Relaxed crystal structures

Zr2Co17 (P63/mmc), relaxed in r2SCAN:
{"group": "P6_3/mmc", "cell": {"a": 8.135, "c": 7.987}, "sites": [["Zr", "2b", 0, 0, 0.25], ["Zr", "2d", "1/3", "2/3", 0.75], ["Co", "4f", "1/3", "2/3", 0.1044], ["Co", "6g", 0.5, 0, 0], ["Co", "12j", 0.3287, 0.9634, 0.25], ["Co", "12k", 0.1647, 0.3294, 0.9802]]}
